Relaxed structures from a DFT study of CH3CH(CH3)OH adsorbed on Ru(0001) precovered with 1.9 (EtCp) per nm²

They can include metastable forms and reference structures, such as a clean host or a free molecule. Learned potentials proposed many of the starting structures, and made any amorphous part.

A slab (C24H35ORu100), relaxed in rev-vdW-DF2 with the first 50 atoms held:
160
Lattice="13.5531 0 0 -6.7765 11.7373 0 0 0 25" pbc="T T F"
Ru 0 1.565 6
Ru 2.711 1.565 6
Ru 5.421 1.565 6
Ru 8.132 1.565 6
Ru 10.842 1.565 6
Ru -1.355 3.912 6
Ru 1.355 3.912 6
Ru 4.066 3.912 6
Ru 6.777 3.912 6
Ru 9.487 3.912 6
Ru -2.711 6.26 6
Ru 0 6.26 6
Ru 2.711 6.26 6
Ru 5.421 6.26 6
Ru 8.132 6.26 6
Ru -4.066 8.607 6
Ru -1.355 8.607 6
Ru 1.355 8.607 6
Ru 4.066 8.607 6
Ru 6.776 8.607 6
Ru -5.421 10.955 6
Ru -2.711 10.955 6
Ru 0 10.955 6
Ru 2.711 10.955 6
Ru 5.421 10.955 6
Ru 1.355 0.782 8.138
Ru 4.066 0.782 8.138
Ru 6.777 0.782 8.138
Ru 9.487 0.782 8.138
Ru 12.198 0.782 8.138
Ru 0 3.13 8.138
Ru 2.711 3.13 8.138
Ru 5.421 3.13 8.138
Ru 8.132 3.13 8.138
Ru 10.843 3.13 8.138
Ru -1.355 5.477 8.138
Ru 1.355 5.477 8.138
Ru 4.066 5.477 8.138
Ru 6.777 5.477 8.138
Ru 9.487 5.477 8.138
Ru -2.711 7.825 8.138
Ru 0 7.825 8.138
Ru 2.711 7.825 8.138
Ru 5.421 7.825 8.138
Ru 8.132 7.825 8.138
Ru -4.066 10.172 8.138
Ru -1.355 10.172 8.138
Ru 1.355 10.172 8.138
Ru 4.066 10.172 8.138
Ru 6.777 10.172 8.138
Ru 4.069 3.913 10.25
Ru -2.7 10.962 10.243
Ru 2.71 10.951 10.247
Ru -0.003 1.568 10.283
Ru 2.717 1.566 10.268
Ru 5.419 1.568 10.28
Ru 8.136 1.569 10.28
Ru 10.839 1.559 10.261
Ru -1.358 3.915 10.276
Ru 1.357 3.914 10.257
Ru 6.778 3.918 10.269
Ru 9.488 3.909 10.283
Ru -2.714 6.264 10.292
Ru -0.003 6.261 10.271
Ru 2.712 6.253 10.276
Ru 5.425 6.255 10.281
Ru 8.138 6.263 10.285
Ru -4.064 8.611 10.259
Ru -1.359 8.614 10.275
Ru 1.355 8.604 10.279
Ru 4.064 8.603 10.272
Ru 6.781 8.611 10.284
Ru -5.426 10.955 10.28
Ru -0.001 10.953 10.269
Ru 5.413 10.952 10.268
Ru 1.365 0.795 12.311
Ru 4.087 0.802 12.327
Ru 6.766 0.804 12.324
Ru 5.449 3.11 12.33
Ru 8.095 3.132 12.323
Ru 10.872 3.14 12.322
Ru -0.018 3.151 12.324
Ru -1.354 5.451 12.319
Ru 6.792 5.487 12.327
Ru 0.017 7.837 12.316
Ru 2.695 7.835 12.323
Ru 5.454 7.821 12.319
Ru 8.116 7.82 12.323
Ru 1.358 10.147 12.323
Ru 6.78 10.172 12.321
Ru 9.48 0.796 12.383
Ru 12.228 0.794 12.442
Ru 2.721 3.117 12.364
Ru 9.473 5.446 12.376
Ru 1.332 5.489 12.442
Ru 4.089 5.495 12.408
Ru -2.707 7.811 12.42
Ru 4.071 10.147 12.383
Ru -4.077 10.187 12.369
Ru -1.338 10.178 12.396
C 3.902 4.441 14.429
C -2.832 10.559 14.427
C 3.011 11.298 14.373
C 10.025 0.989 14.469
C 11.492 1.173 14.52
C 2.718 3.552 14.486
C 1.557 4.476 14.49
H 10.482 4.702 14.541
C 2.013 5.841 14.529
C 3.492 5.822 14.501
C -3.498 8.311 14.488
C -2.06 8.346 14.494
C -3.997 9.696 14.47
C -1.601 9.763 14.518
C 4.283 10.559 14.49
C 5.334 11.611 14.502
H 1.563 0.89 14.592
O 9.676 5.249 14.727
H 5.874 8.155 14.706
H 2.086 10.842 14.734
H 6.79 0.379 14.773
H 4.872 4.09 14.798
H -2.865 11.601 14.754
H 8.353 3.647 14.883
H 0.583 4.17 14.881
H 7.12 5.792 14.946
H -4.071 7.474 14.885
H -1.453 7.55 14.934
H 6.32 11.427 14.935
H 9.331 1.652 14.986
H 11.958 2.055 14.964
H 4.098 6.596 14.97
H 1.447 6.653 14.99
H -4.923 9.988 14.969
H 0.42 9.607 15.214
H 3.746 1.892 15.344
H 3.47 8.758 15.31
C 2.797 2.433 15.512
C 8.735 4.474 15.525
C 4.307 9.447 15.527
C -0.511 10.124 15.515
C 1.635 1.453 15.552
H 0.671 1.96 15.704
C 5.608 8.668 15.654
C -0.251 11.612 15.725
C 7.583 5.394 15.869
H 6.457 9.326 15.902
H 5.64 0.39 16.13
H 7.355 0.033 16.431
H 1.765 0.714 16.358
H 6.813 4.844 16.432
H 5.538 7.904 16.445
H 2.89 2.905 16.514
H 10.301 3.284 16.455
H 7.927 6.244 16.48
H -0.797 9.68 16.492
H 4.078 9.909 16.511
C 9.448 3.917 16.745
H 8.758 3.299 17.339
H 9.82 4.735 17.38

A slab (C24H35ORu100), relaxed in rev-vdW-DF2 with the first 50 atoms held:
160
Lattice="13.5531 0 0 -6.7765 11.7373 0 0 0 25" pbc="T T F"
Ru 0 1.565 6
Ru 2.711 1.565 6
Ru 5.421 1.565 6
Ru 8.132 1.565 6
Ru 10.842 1.565 6
Ru -1.355 3.912 6
Ru 1.355 3.912 6
Ru 4.066 3.912 6
Ru 6.777 3.912 6
Ru 9.487 3.912 6
Ru -2.711 6.26 6
Ru 0 6.26 6
Ru 2.711 6.26 6
Ru 5.421 6.26 6
Ru 8.132 6.26 6
Ru -4.066 8.607 6
Ru -1.355 8.607 6
Ru 1.355 8.607 6
Ru 4.066 8.607 6
Ru 6.776 8.607 6
Ru -5.421 10.955 6
Ru -2.711 10.955 6
Ru 0 10.955 6
Ru 2.711 10.955 6
Ru 5.421 10.955 6
Ru 1.355 0.782 8.138
Ru 4.066 0.782 8.138
Ru 6.777 0.782 8.138
Ru 9.487 0.782 8.138
Ru 12.198 0.782 8.138
Ru 0 3.13 8.138
Ru 2.711 3.13 8.138
Ru 5.421 3.13 8.138
Ru 8.132 3.13 8.138
Ru 10.843 3.13 8.138
Ru -1.355 5.477 8.138
Ru 1.355 5.477 8.138
Ru 4.066 5.477 8.138
Ru 6.777 5.477 8.138
Ru 9.487 5.477 8.138
Ru -2.711 7.825 8.138
Ru 0 7.825 8.138
Ru 2.711 7.825 8.138
Ru 5.421 7.825 8.138
Ru 8.132 7.825 8.138
Ru -4.066 10.172 8.138
Ru -1.355 10.172 8.138
Ru 1.355 10.172 8.138
Ru 4.066 10.172 8.138
Ru 6.777 10.172 8.138
Ru 4.071 3.911 10.246
Ru -4.07 8.611 10.236
Ru 0.004 1.571 10.273
Ru 2.715 1.565 10.285
Ru 5.426 1.566 10.274
Ru 8.132 1.568 10.287
Ru 10.84 1.559 10.263
Ru -1.357 3.92 10.265
Ru 1.359 3.923 10.271
Ru 6.776 3.917 10.264
Ru 9.483 3.911 10.281
Ru -2.713 6.261 10.287
Ru 0 6.26 10.277
Ru 2.712 6.257 10.274
Ru 5.422 6.26 10.286
Ru 8.135 6.256 10.284
Ru -1.357 8.611 10.271
Ru 1.357 8.608 10.276
Ru 4.061 8.616 10.272
Ru 6.772 8.612 10.279
Ru -5.418 10.962 10.268
Ru -2.699 10.955 10.266
Ru -0.003 10.954 10.285
Ru 2.714 10.951 10.272
Ru 5.408 10.954 10.262
Ru 1.378 0.792 12.324
Ru 4.07 0.803 12.324
Ru 6.796 0.799 12.332
Ru 9.451 0.802 12.326
Ru 12.176 0.803 12.35
Ru -0.031 3.141 12.325
Ru 5.457 3.112 12.332
Ru 8.114 3.116 12.335
Ru 10.853 3.131 12.316
Ru -1.358 5.447 12.313
Ru 6.792 5.492 12.326
Ru 0.014 7.836 12.316
Ru 2.691 7.842 12.324
Ru 5.44 7.813 12.314
Ru 8.107 7.807 12.319
Ru -4.044 10.175 12.341
Ru 1.369 10.168 12.332
Ru 2.71 3.133 12.363
Ru 9.476 5.442 12.374
Ru 4.085 5.487 12.386
Ru -2.702 7.81 12.374
Ru 6.779 10.171 12.358
Ru 1.333 5.492 12.469
Ru -1.329 10.176 12.453
Ru 4.066 10.171 12.482
C 3.837 4.31 14.438
C -3.588 8.522 14.423
C -3.617 9.989 14.449
C 6.619 11.46 14.394
C 12.113 0.418 14.463
C 2.56 3.596 14.476
H 10.482 4.685 14.476
C 3.595 5.736 14.494
C 2.127 5.918 14.549
C -2.219 8.071 14.489
C -1.366 9.277 14.542
C 6.394 10.032 14.487
C 1.496 4.625 14.571
C 4.931 9.838 14.585
C -2.209 10.441 14.551
C 4.289 11.12 14.615
H 0.785 0.209 14.68
O 9.711 5.263 14.721
H -4.428 7.898 14.744
H 1.719 9.88 14.725
H 4.354 0.841 14.773
H 8.341 3.691 14.807
H 4.779 3.849 14.752
H 9.274 0.557 14.865
H -0.272 3.43 14.886
H -1.935 7.124 14.95
H 12.021 1.367 15
H 2.471 2.655 15.028
H 4.29 6.43 14.973
H 1.667 6.807 14.989
H 4.497 8.939 15.027
H -0.37 9.264 14.986
H 7.098 9.342 14.957
H -4.394 10.51 15.017
H 5.981 0.234 15.085
H -0.501 5.157 15.149
H 7.189 5.866 15.085
C 4.914 -0.001 15.243
C 0.214 4.332 15.313
C 3.039 11.475 15.387
C 8.772 4.457 15.494
C 2.077 10.334 15.673
C 7.67 5.385 15.957
H 10.302 3.101 16.211
H 1.203 10.692 16.236
H 10.153 0.178 16.348
H 2.556 9.53 16.256
H 6.901 4.819 16.505
C 9.519 3.761 16.618
H 8.07 6.17 16.618
C -2.184 11.7 16.744
C 0.448 4.125 16.817
H -3.255 11.52 16.921
H 1.123 3.276 17.003
H 4.86 0.918 17.222
H 8.827 3.138 17.206
H -1.622 10.896 17.243
H -0.502 3.923 17.335
H 9.988 4.496 17.29
H 0.902 5.021 17.268

A slab (C24H35ORu100), relaxed in rev-vdW-DF2 with the first 50 atoms held:
160
Lattice="13.5531 0 0 -6.7765 11.7373 0 0 0 25" pbc="T T F"
Ru 0 1.565 6
Ru 2.711 1.565 6
Ru 5.421 1.565 6
Ru 8.132 1.565 6
Ru 10.842 1.565 6
Ru -1.355 3.912 6
Ru 1.355 3.912 6
Ru 4.066 3.912 6
Ru 6.777 3.912 6
Ru 9.487 3.912 6
Ru -2.711 6.26 6
Ru 0 6.26 6
Ru 2.711 6.26 6
Ru 5.421 6.26 6
Ru 8.132 6.26 6
Ru -4.066 8.607 6
Ru -1.355 8.607 6
Ru 1.355 8.607 6
Ru 4.066 8.607 6
Ru 6.776 8.607 6
Ru -5.421 10.955 6
Ru -2.711 10.955 6
Ru 0 10.955 6
Ru 2.711 10.955 6
Ru 5.421 10.955 6
Ru 1.355 0.782 8.138
Ru 4.066 0.782 8.138
Ru 6.777 0.782 8.138
Ru 9.487 0.782 8.138
Ru 12.198 0.782 8.138
Ru 0 3.13 8.138
Ru 2.711 3.13 8.138
Ru 5.421 3.13 8.138
Ru 8.132 3.13 8.138
Ru 10.843 3.13 8.138
Ru -1.355 5.477 8.138
Ru 1.355 5.477 8.138
Ru 4.066 5.477 8.138
Ru 6.777 5.477 8.138
Ru 9.487 5.477 8.138
Ru -2.711 7.825 8.138
Ru 0 7.825 8.138
Ru 2.711 7.825 8.138
Ru 5.421 7.825 8.138
Ru 8.132 7.825 8.138
Ru -4.066 10.172 8.138
Ru -1.355 10.172 8.138
Ru 1.355 10.172 8.138
Ru 4.066 10.172 8.138
Ru 6.777 10.172 8.138
Ru 4.072 3.909 10.245
Ru -4.066 8.609 10.24
Ru 0.004 1.57 10.272
Ru 2.713 1.567 10.288
Ru 5.429 1.569 10.274
Ru 8.135 1.567 10.286
Ru 10.842 1.556 10.265
Ru -1.357 3.919 10.265
Ru 1.358 3.922 10.27
Ru 6.775 3.915 10.264
Ru 9.483 3.911 10.281
Ru -2.713 6.262 10.29
Ru -0.002 6.259 10.275
Ru 2.711 6.255 10.272
Ru 5.422 6.26 10.286
Ru 8.137 6.256 10.284
Ru -1.358 8.615 10.276
Ru 1.357 8.607 10.274
Ru 4.06 8.611 10.269
Ru 6.772 8.61 10.279
Ru 2.715 10.949 10.272
Ru -5.42 10.962 10.267
Ru -2.7 10.955 10.263
Ru -0.003 10.954 10.287
Ru 5.406 10.956 10.261
Ru 1.369 0.792 12.323
Ru 4.072 0.802 12.331
Ru 6.803 0.798 12.332
Ru 9.454 0.798 12.324
Ru -0.035 3.138 12.325
Ru 5.46 3.119 12.33
Ru 8.117 3.117 12.334
Ru 10.854 3.126 12.317
Ru -1.358 5.447 12.314
Ru 6.791 5.491 12.325
Ru 0.013 7.831 12.314
Ru 2.687 7.84 12.323
Ru 5.436 7.812 12.315
Ru 8.111 7.806 12.317
Ru -4.056 10.169 12.332
Ru 1.369 10.164 12.329
Ru 6.78 10.168 12.345
Ru 12.171 0.797 12.364
Ru 2.705 3.135 12.36
Ru 9.476 5.441 12.375
Ru 4.084 5.485 12.386
Ru -2.697 7.812 12.398
Ru -1.333 10.178 12.438
Ru 1.33 5.489 12.469
Ru 4.059 10.167 12.486
C 3.826 4.298 14.436
C -3.533 8.459 14.439
C -3.707 9.921 14.442
C 6.593 11.46 14.395
C 12.056 0.354 14.474
H 4.196 0.949 14.455
C 2.547 3.589 14.475
H 10.489 4.682 14.484
C 3.59 5.725 14.494
C 2.123 5.913 14.549
C -2.126 8.159 14.51
C 6.439 10.02 14.467
C 1.487 4.622 14.57
C -1.399 9.448 14.569
C 4.992 9.754 14.558
C -2.362 10.51 14.56
C 4.28 11.002 14.619
H 0.737 0.249 14.683
O 9.706 5.244 14.728
H 6.7 0.436 14.83
H 8.342 3.665 14.771
H 4.768 3.835 14.75
H -4.301 7.763 14.786
H 1.815 9.574 14.828
H -0.276 3.423 14.898
H 7.168 9.355 14.932
H 9.199 0.295 14.99
H 11.92 1.293 15.021
H 2.451 2.649 15.028
H 4.287 6.413 14.978
H 1.667 6.803 14.99
H -1.736 7.245 14.963
H 4.607 8.826 14.984
H -0.409 9.54 15.014
H -4.524 10.374 15.013
H -0.515 5.153 15.139
H 7.184 5.829 15.1
C 4.563 0.148 15.162
C 0.205 4.334 15.314
C 8.77 4.415 15.478
C 3.05 11.249 15.463
C 5.954 0.53 15.644
C 2.207 10.018 15.765
H 3.843 0.218 16.002
H 5.976 1.574 15.99
C 7.663 5.327 15.961
H 10.297 3.039 16.16
H 2.797 9.24 16.275
H 1.359 10.274 16.415
H 3.406 11.687 16.418
H 6.895 4.745 16.492
H -0.502 11.619 16.474
C 9.514 3.688 16.584
H 8.058 6.096 16.644
C 0.438 4.148 16.82
H 1.121 3.308 17.018
H 8.82 3.05 17.153
H -0.51 3.944 17.339
H 9.983 4.404 17.278
H 0.883 5.054 17.261

A slab (C24H35ORu100), relaxed in rev-vdW-DF2 with the first 50 atoms held:
160
Lattice="13.5531 0 0 -6.7765 11.7373 0 0 0 25" pbc="T T F"
Ru 0 1.565 6
Ru 2.711 1.565 6
Ru 5.421 1.565 6
Ru 8.132 1.565 6
Ru 10.842 1.565 6
Ru -1.355 3.912 6
Ru 1.355 3.912 6
Ru 4.066 3.912 6
Ru 6.777 3.912 6
Ru 9.487 3.912 6
Ru -2.711 6.26 6
Ru 0 6.26 6
Ru 2.711 6.26 6
Ru 5.421 6.26 6
Ru 8.132 6.26 6
Ru -4.066 8.607 6
Ru -1.355 8.607 6
Ru 1.355 8.607 6
Ru 4.066 8.607 6
Ru 6.776 8.607 6
Ru -5.421 10.955 6
Ru -2.711 10.955 6
Ru 0 10.955 6
Ru 2.711 10.955 6
Ru 5.421 10.955 6
Ru 1.355 0.782 8.138
Ru 4.066 0.782 8.138
Ru 6.777 0.782 8.138
Ru 9.487 0.782 8.138
Ru 12.198 0.782 8.138
Ru 0 3.13 8.138
Ru 2.711 3.13 8.138
Ru 5.421 3.13 8.138
Ru 8.132 3.13 8.138
Ru 10.843 3.13 8.138
Ru -1.355 5.477 8.138
Ru 1.355 5.477 8.138
Ru 4.066 5.477 8.138
Ru 6.777 5.477 8.138
Ru 9.487 5.477 8.138
Ru -2.711 7.825 8.138
Ru 0 7.825 8.138
Ru 2.711 7.825 8.138
Ru 5.421 7.825 8.138
Ru 8.132 7.825 8.138
Ru -4.066 10.172 8.138
Ru -1.355 10.172 8.138
Ru 1.355 10.172 8.138
Ru 4.066 10.172 8.138
Ru 6.777 10.172 8.138
Ru 4.072 3.91 10.245
Ru -4.066 8.609 10.239
Ru 0.004 1.57 10.272
Ru 2.713 1.566 10.287
Ru 5.429 1.569 10.274
Ru 8.135 1.567 10.286
Ru 10.842 1.556 10.266
Ru -1.357 3.919 10.265
Ru 1.358 3.922 10.27
Ru 6.775 3.915 10.263
Ru 9.483 3.911 10.281
Ru -2.713 6.262 10.29
Ru -0.002 6.259 10.275
Ru 2.711 6.255 10.273
Ru 5.422 6.259 10.286
Ru 8.137 6.256 10.284
Ru -1.358 8.615 10.276
Ru 1.357 8.607 10.274
Ru 4.06 8.611 10.268
Ru 6.772 8.61 10.279
Ru 2.715 10.949 10.272
Ru -5.42 10.963 10.266
Ru -2.7 10.955 10.263
Ru -0.002 10.954 10.287
Ru 5.406 10.956 10.261
Ru 1.369 0.793 12.323
Ru 4.073 0.802 12.33
Ru 6.803 0.798 12.333
Ru 9.454 0.798 12.324
Ru -0.035 3.138 12.325
Ru 5.46 3.119 12.331
Ru 8.117 3.117 12.334
Ru 10.853 3.126 12.317
Ru -1.358 5.447 12.314
Ru 6.791 5.491 12.325
Ru 0.013 7.832 12.315
Ru 2.687 7.84 12.323
Ru 5.436 7.812 12.315
Ru 8.111 7.806 12.317
Ru -4.054 10.17 12.332
Ru 1.37 10.164 12.329
Ru 6.781 10.167 12.342
Ru 12.171 0.796 12.366
Ru 2.706 3.134 12.359
Ru 9.477 5.442 12.375
Ru 4.084 5.485 12.388
Ru -2.697 7.813 12.396
Ru -1.333 10.178 12.441
Ru 1.33 5.489 12.469
Ru 4.059 10.166 12.487
C 3.832 4.304 14.437
C -3.541 8.47 14.435
C -3.7 9.933 14.441
C 6.588 11.474 14.394
C 12.045 0.353 14.476
H 4.21 0.943 14.477
C 2.557 3.586 14.474
H 10.485 4.677 14.485
C 3.585 5.73 14.496
C -2.138 8.153 14.509
C 6.449 10.031 14.464
C 1.49 4.611 14.571
C 2.116 5.907 14.551
C -1.397 9.434 14.57
C 5.005 9.751 14.556
C -2.347 10.507 14.562
C 4.28 10.99 14.62
H 0.728 0.271 14.681
O 9.71 5.249 14.728
H 6.72 0.432 14.81
H 8.328 3.686 14.779
H 4.776 3.847 14.753
H -4.319 7.782 14.779
H 1.833 9.534 14.838
H -0.27 3.404 14.883
H 7.185 9.375 14.932
H 9.19 0.262 15.004
H 11.899 1.291 15.021
H 2.469 2.645 15.027
H 4.277 6.423 14.979
H 1.653 6.792 14.994
H -1.76 7.235 14.963
H 4.631 8.817 14.979
H -0.405 9.514 15.013
H -4.511 10.395 15.012
H -0.513 5.131 15.144
H 7.194 5.864 15.104
C 4.589 0.14 15.174
C 0.209 4.311 15.31
C 8.765 4.433 15.483
C 3.051 11.222 15.471
C 5.987 0.518 15.637
C 2.225 9.98 15.774
H 3.883 0.201 16.027
H 6.015 1.559 15.991
C 7.67 5.36 15.965
H 10.279 3.043 16.168
H 2.826 9.207 16.279
H 1.376 10.224 16.429
H 3.408 11.66 16.426
H 6.896 4.789 16.5
H -0.454 11.6 16.456
C 9.503 3.702 16.59
H 8.076 6.127 16.644
C 0.442 4.107 16.814
H 1.124 3.264 17.002
H 8.803 3.072 17.161
H -0.508 3.896 17.33
H 9.98 4.415 17.282
H 0.886 5.007 17.266
